Relaxed surfaces of La2Co (C2/m)

Miller indices refer to the conventional cell with roughly a = 13.0 Å, b = 3.9 Å, c = 8.9 Å, beta = 130.5°. A slab's termination, or an adsorbate's site, needn't be the most stable one. Unless it was free, the lattice is the bulk crystal's, which may come from another functional.

A (20-1) slab (6 Co and 12 La atoms), relaxed in r2SCAN+rVV10:
18
Lattice="3.8289 0 0 1.9145 6.6968 0 0 0 32.0751" pbc="T T F"
La 3.829 5.39 7.881
La 3.829 2.043 8.21
Co 1.914 3.413 9.536
Co 1.914 5.977 9.512
La 1.914 0.608 10.998
La 3.829 3.995 11.278
La 1.914 6.3 14.305
La 1.914 2.993 14.648
Co 1.914 0.144 15.973
Co 3.829 4.308 16.102
La 3.829 1.46 17.427
La 1.914 4.849 17.77
La 1.914 0.457 20.797
La 3.829 3.845 21.077
Co 3.829 1.04 22.539
Co 1.914 5.172 22.563
La 1.914 2.409 23.865
La 3.829 5.759 24.194

A (10-1) slab (8 Co and 16 La atoms), relaxed in r2SCAN+rVV10:
24
Lattice="3.8289 0 0 0 9.9832 0 0 0 32.277" pbc="T T F"
La 0 9.567 7.878
Co 1.914 1.026 8.882
La 0 2.914 8.913
La 0 6.979 10.174
Co 1.914 8.931 10.403
La 0 0.482 11.374
La 1.914 4.227 12.174
Co 0 5.729 13.074
La 1.914 7.677 13.296
La 1.914 1.91 14.599
Co 0 3.862 14.823
La 1.914 5.371 15.733
La 0 9.113 16.544
Co 1.914 0.64 17.454
La 0 2.592 17.678
La 0 6.808 18.981
Co 1.914 8.756 19.203
La 0 0.274 20.103
La 1.914 4.02 20.903
Co 0 5.554 21.874
La 1.914 7.506 22.103
La 1.914 1.588 23.364
Co 0 3.475 23.395
La 1.914 4.918 24.399

A (40-1) slab (10 Co and 20 La atoms), relaxed in r2SCAN+rVV10 with the first 16 atoms held:
30
Lattice="3.8289 0 0 1.9145 14.0864 0 0 0 32.8291" pbc="T T F"
La 3.829 1.323 12.671
Co 3.829 4.463 12.805
Co 3.829 6.775 13.855
La 3.829 9.915 13.989
La 1.914 4.173 14.528
La 3.829 13.009 15.217
La 1.914 7.267 15.755
Co 1.914 10.407 15.889
Co 1.914 12.719 16.94
La 3.829 1.772 17.074
La 3.829 10.117 17.612
La 3.829 4.867 18.301
La 3.829 13.211 18.84
Co 1.914 2.265 18.974
Co 1.914 4.577 20.024
La 1.914 7.716 20.158
La 3.829 0.149 9.211
La 1.914 10.371 9.579
Co 3.829 12.261 10.365
La 1.914 3.778 10.889
Co 1.914 0.653 10.96
La 1.914 7.099 12.117
La 1.914 12.193 12.198
La 1.914 10.933 20.631
La 3.829 1.941 20.712
La 3.829 5.262 21.94
Co 3.829 8.386 21.869
Co 3.829 10.865 22.464
La 1.914 12.755 23.25
La 1.914 8.891 23.618
